Relaxed structures from a DFT study of a Si dangling bond (backed by three O) near the interface of SiO2 on Si0.5Ge0.5(001) strained to Si

They can include metastable forms and reference structures, such as a clean host or a free molecule. Learned potentials proposed many of the starting structures, and made any amorphous part.

A periodic cell (Ge88H11O138Si178, charge -1), relaxed in HSE06:
415
Lattice="10.8886 10.8886 0 -10.8886 10.8886 0 0.5626 0.159 30.5215" pbc="T T T"
O -2.458 2.792 0.178
O -8.028 8.142 0.157
O 2.936 8.204 0.233
O -2.52 13.547 0.268
Si -1.388 4.009 0.588
Si -6.956 9.299 0.648
Si 4.386 15.045 0.64
Si -6.489 15.087 0.648
Si 1.69 17.955 0.598
Si 1.79 7.108 0.704
Si 3.996 9.368 0.692
Si -9.541 12.078 0.652
Si 1.32 12.056 0.668
Si 7.374 12.528 0.691
Si -1.742 20.011 0.732
Si -3.381 7.349 0.814
Si -1.754 9.111 0.815
Si -3.617 12.421 0.764
Si -3.37 18.239 0.782
Si -1.448 14.653 0.86
Ge 0.177 2.794 1.949
Si 2.799 16.282 1.894
Si -2.535 5.512 2.01
Si 2.905 5.468 1.974
Ge -5.274 8.218 1.964
Ge 0.166 8.257 1.999
Ge 5.678 8.267 1.985
Si -8.087 10.854 2.016
Si 2.829 10.903 2.038
Ge -5.184 13.682 2.037
Ge 5.765 13.707 2.017
Si -2.572 16.379 2.017
Ge 0.131 19.119 1.959
Si 8.339 10.896 2.068
Ge 0.114 13.471 2.15
Si -2.624 10.83 2.154
Ge -6.687 6.765 3.327
Ge -1.165 1.396 3.421
Si 1.572 4.107 3.366
Ge -1.154 6.816 3.447
Ge 4.286 6.824 3.382
Si -9.399 9.54 3.433
Ge -6.68 12.277 3.357
Ge 4.254 12.315 3.352
Si 1.53 14.941 3.38
Ge -1.169 17.685 3.435
Si -3.841 4.179 3.456
Si -4.021 9.55 3.501
Si 1.51 9.578 3.458
Si 6.95 9.622 3.466
Si -3.878 15.04 3.471
Ge -1.267 12.161 3.579
Si -2.521 2.785 4.812
Ge -5.31 5.44 4.827
Ge 0.205 5.405 4.84
Si -8.016 8.175 4.761
Si -2.576 8.202 4.809
Si 2.9 8.208 4.778
Si -8 13.666 4.787
Si 2.904 13.666 4.794
Ge 0.182 16.272 4.839
Si -2.556 19.116 4.792
Ge 0.157 10.824 4.947
Ge -10.734 10.88 4.863
Ge -5.363 10.906 4.874
Ge 5.565 10.924 4.857
Si -2.571 13.663 4.864
Ge -5.285 16.339 4.865
Si -1.202 4.085 6.24
Ge -3.904 6.826 6.231
Ge 1.592 6.817 6.22
Si -6.735 9.519 6.222
Si 4.186 9.547 6.222
Ge -9.324 12.275 6.223
Ge 1.568 12.28 6.234
Ge 7.01 12.3 6.221
Si -6.684 14.99 6.23
Si 4.209 14.992 6.233
Ge -3.874 17.736 6.237
Ge 1.575 17.688 6.217
Si -1.25 20.431 6.237
Si -1.27 9.499 6.28
Ge -3.924 12.28 6.253
Si -1.221 14.967 6.256
Si -2.565 5.411 7.62
Ge -5.31 8.219 7.632
Ge 0.158 8.171 7.635
Ge 5.59 8.228 7.632
Si -8.038 10.859 7.637
Si 2.865 10.868 7.639
Si 8.311 10.881 7.642
Ge 5.611 13.67 7.632
Si -2.559 16.313 7.633
Ge 0.157 19.082 7.611
Ge 0.167 2.751 7.657
Si 2.89 5.429 7.654
Si -2.59 10.872 7.656
Ge 0.165 13.642 7.663
Ge -5.302 13.672 7.651
Si 2.887 16.315 7.655
Si 1.559 4.082 9.049
Ge -1.227 6.776 9.035
Si 1.526 9.527 9.034
Si 6.968 9.557 9.046
Ge -6.698 12.259 9.019
Ge 4.208 12.267 9.012
Si -3.892 14.99 9.049
Si 7.001 14.985 9.048
Ge -1.219 17.685 9.03
Si 1.52 20.415 9.039
Ge 4.22 6.825 9.065
Si -3.933 9.549 9.052
Ge -1.246 12.251 9.07
Ge 9.647 12.253 9.069
Si 1.558 14.972 9.052
Ge 4.212 17.711 9.07
Si -2.586 8.172 10.399
Si 8.305 8.178 10.4
Ge -5.323 10.9 10.449
Ge 5.57 10.9 10.445
Si 2.898 13.639 10.446
Ge 0.164 16.288 10.449
Ge 0.161 5.388 10.452
Si 2.855 8.214 10.459
Ge 0.152 10.843 10.464
Si -7.998 13.638 10.453
Si 8.307 13.65 10.478
Si -2.583 13.653 10.476
Ge -5.267 16.314 10.467
Ge 5.62 16.309 10.464
Si 2.852 19.103 10.463
Ge 0.148 21.731 10.47
Si -1.281 9.487 11.807
Si 9.606 9.487 11.816
Si 4.173 9.582 11.847
Ge 1.577 12.238 11.845
Si -1.22 4.076 11.877
Si 4.232 4.08 11.858
Ge -3.873 6.81 11.871
Ge 1.548 6.778 11.859
Si -6.718 9.585 11.851
Ge -9.319 12.24 11.853
Ge -3.964 12.294 11.887
Ge 6.923 12.292 11.885
Si -1.22 14.97 11.871
Si 4.231 14.968 11.859
Ge -3.871 17.703 11.873
Ge 1.55 17.667 11.864
Ge 0.068 8.121 13.214
Ge -5.31 8.244 13.189
Ge 5.577 8.242 13.192
Si -2.648 10.803 13.177
Si 8.232 10.801 13.18
Ge 0.184 13.612 13.242
Ge 0.066 19.003 13.22
Ge 0.178 2.724 13.254
Si -2.539 5.414 13.29
Si 2.923 5.405 13.262
Si -8.018 10.889 13.328
Si 2.873 10.885 13.325
Si -2.537 16.303 13.291
Si 2.923 16.292 13.265
Ge -5.33 13.689 13.377
Ge 5.554 13.682 13.374
Ge -1.26 12.135 14.505
Ge 9.613 12.137 14.507
Si 1.594 4.06 14.646
Ge 4.266 6.85 14.63
Si 1.466 9.446 14.556
Si 1.595 14.941 14.644
Ge 4.265 17.744 14.626
Si 1.463 20.335 14.554
Si -3.968 9.53 14.653
Si 6.915 9.529 14.658
Si -3.86 15.032 14.741
Si 7.021 15.029 14.732
Ge -1.25 6.782 14.768
Ge -6.722 12.29 14.83
Ge 4.169 12.28 14.83
Ge -1.245 17.658 14.775
Si 0.054 10.71 15.875
Si 0.049 21.605 15.864
Si 2.798 8.165 15.976
Si -2.5 13.539 15.959
Si 8.372 13.542 15.959
Si 2.796 19.055 15.972
Ge 0.249 5.377 16.077
Ge -5.071 5.705 16.109
Ge 5.817 5.705 16.123
Si -2.647 8.226 16.092
Si 8.245 8.223 16.084
Ge 0.247 16.239 16.088
Si 3.002 2.987 16.235
Ge -5.261 10.877 16.155
Ge 5.624 10.871 16.17
Si 3.004 13.865 16.228
O 1.076 0.876 16.589
O 1.081 11.741 16.622
Si -0.812 3.607 17.231
Si -6.902 9.609 17.342
Si -0.797 14.462 17.262
Si 4.228 15.48 17.343
Si 4.224 4.597 17.361
Si 1.822 6.575 17.396
Si 3.985 9.595 17.361
Si -1.457 9.735 17.37
Si 9.429 9.739 17.357
Si -3.567 12.044 17.396
Si 7.316 12.046 17.411
Si 1.825 17.452 17.385
Si 0.787 1.994 17.725
O 2.279 2.647 17.722
O 2.298 13.525 17.723
Ge -3.962 7.16 17.785
Ge 6.933 7.171 17.789
Si 0.817 12.852 17.77
O 3.066 5.637 17.905
O -2.467 10.93 17.898
O 8.417 10.925 17.898
O 3.07 16.516 17.894
H -7.808 10.572 18.025
H 3.078 10.558 18.041
H -1.245 4.018 18.577
O -5.881 14.855 18.64
H -1.251 14.885 18.597
O 5.024 14.852 18.613
O 1.097 7.199 18.71
O -0.895 8.947 18.694
O -4.088 12.895 18.683
O 6.811 12.894 18.708
O 1.095 18.071 18.7
O -0.899 19.819 18.669
Si -5.584 8.531 18.882
Si 5.327 8.546 18.905
O 0.29 1.203 19.045
O 0.396 12.055 19.114
O -3.341 4.463 19.423
Si -4.575 14.269 19.379
Si 6.322 14.282 19.377
O -3.355 15.345 19.426
Si -0.263 18.534 19.431
O -1.297 6.415 19.483
Si -0.251 7.665 19.461
O -1.303 17.28 19.46
Si -2.874 6.013 19.663
O -4.951 9.787 19.742
O 5.916 9.846 19.736
Si -2.882 16.892 19.661
O -6.248 7.527 20
O 4.748 7.528 20.057
Si 0.018 1.221 20.635
Si 0.065 12.064 20.696
O 0.172 8.129 20.948
O -5.04 13.927 20.868
O 5.832 13.984 20.868
O 0.14 19.007 20.92
O -1.535 11.986 21.001
O 9.323 12.072 21.023
O 0.68 2.576 21.165
O -3.153 6.312 21.242
Si -5.235 10.331 21.246
Si 5.615 10.414 21.228
O -10.215 10.75 21.235
O 0.659 13.449 21.244
O -3.14 17.189 21.245
O -6.219 11.603 21.309
O 4.62 11.681 21.274
O 0.722 10.732 21.361
O -7.618 13.767 21.511
O 3.245 13.874 21.515
Si -6.387 7.617 21.614
Si 4.561 7.674 21.666
Si -6.157 13.162 21.741
Si 4.698 13.233 21.732
O 1.659 4.921 21.834
O 7.013 10.911 21.833
O -3.831 10.809 21.851
Si 0.004 20.306 21.871
O 3.044 7.255 22.017
Si 0.058 9.377 21.975
O 1.544 15.83 21.964
O 2.98 18.14 22.011
Si 1.806 3.308 22.051
O -5.947 9.117 22.058
O 4.91 9.211 22.057
O 9.309 9.688 22.081
Si -2.281 11.08 22.131
Si 8.57 11.126 22.117
Si 1.776 14.216 22.113
O -1.525 9.656 22.188
O -5.441 6.551 22.354
O 5.549 6.707 22.486
Si -3.93 6.079 22.653
Si -3.864 16.984 22.687
Si 2.344 6.024 22.799
Si 2.276 16.958 22.864
O -3.904 4.528 23.135
O -3.932 15.423 23.125
O -5.65 13.358 23.263
O 5.199 13.409 23.258
O 0.707 20.041 23.287
O 0.736 9.039 23.392
O -2.15 11.829 23.544
O 1.524 2.821 23.557
O 3.504 5.218 23.586
O 8.718 11.777 23.575
O 1.567 13.674 23.612
O 3.427 16.152 23.658
O -3.352 7.002 23.844
O 1.291 6.558 23.881
O -3.135 17.8 23.876
O 1.278 17.593 23.956
Si -4.683 14.356 24.097
Si 6.201 14.367 24.101
H 1.957 3.234 24.311
H 2.002 14.097 24.356
Si 0.582 7.868 24.51
Si 0.619 18.968 24.486
O -0.969 7.513 24.685
O -3.651 13.448 24.936
O 7.189 13.405 24.934
O -0.9 18.669 24.868
Si 8.067 12.047 25.022
Si -2.785 12.085 24.998
Si 3.919 5.082 25.134
Si -2.441 7.154 25.179
O -5.565 15.185 25.163
O 5.328 15.231 25.153
Si 3.916 15.997 25.178
Si -2.332 18.078 25.253
O -3.71 10.809 25.415
O 7.149 10.766 25.451
O 2.726 4.179 25.761
O 4.083 6.532 25.798
O 2.756 15.077 25.843
O 1.364 19.554 25.772
O 1.226 8.281 25.904
O 4.048 17.45 25.851
O -2.476 5.729 25.957
O -1.554 12.304 26.015
O 9.307 12.288 26.028
O -2.154 16.668 26.049
O -2.951 8.376 26.137
O 7.836 8.306 26.182
O -5.465 8.834 26.205
O 5.326 8.856 26.32
Si -4.022 9.563 26.411
H -8.053 10.631 26.369
Si 6.802 9.529 26.459
O 0.724 2.727 26.678
O 0.788 13.544 26.661
Si -6.352 7.672 26.922
Si -8.743 9.468 26.936
Si 4.479 7.606 26.953
Si -0.763 2.247 27.137
Si 1.989 3.647 27.109
Si -0.689 13.054 27.146
Si 2.055 14.415 27.137
O -1.624 3.589 27.427
Si -2.014 5.172 27.424
Si 1.47 8.118 27.54
O -7.649 8.416 27.545
O -1.481 14.439 27.514
Si -1.882 16.02 27.511
O 3.141 8.147 27.642
O 3.086 2.718 27.86
O -0.804 6.125 27.866
O -4.016 10.215 27.903
O 6.914 10.177 27.947
O 3.145 13.475 27.857
O -5.55 15.023 27.95
O 5.254 15.078 27.936
O 1.598 4.903 27.993
O 5.459 6.801 27.989
O -5.484 6.866 28.032
O 0.992 9.627 28.107
O 1.651 15.614 28.127
O 1.104 20.874 28.063
O -0.663 16.877 28.186
O -0.45 11.949 28.314
O -5.592 12.356 28.347
O 5.425 12.379 28.282
O -3.312 5.34 28.381
O 10.342 12.084 28.368
O -3.237 16.2 28.363
Si 4.582 13.727 28.543
Si -6.365 13.761 28.564
Si -4.826 16.326 28.603
Si 6.001 16.362 28.612
Si 0.641 6.034 28.726
Si -4.754 11.135 29.013
Si 6.214 11.165 29.018
Si 0.156 10.617 29.054
Si 11.001 10.774 29.069
Si 0.608 16.394 29.072
O 9.907 9.722 29.661
O -1.035 9.765 29.768
O -5.77 10.189 29.847
O 1.432 17.585 29.791
O -0.172 4.92 29.868
H -3.095 7.27 29.902
O 5.184 10.292 29.911
O 7.339 11.879 29.926
H -3.123 18.156 29.88
O 1.593 6.62 29.984
O -3.651 11.814 29.975
H -8.295 12.898 30.073
O 4.418 14.04 30.125
O -6.545 14.129 30.137
O 5.799 5.402 30.211
H 2.459 13.143 30.221
O 0.024 15.362 30.153
O 5.71 16.312 30.212
O 1.041 11.122 30.317
O -10.014 11.208 30.426
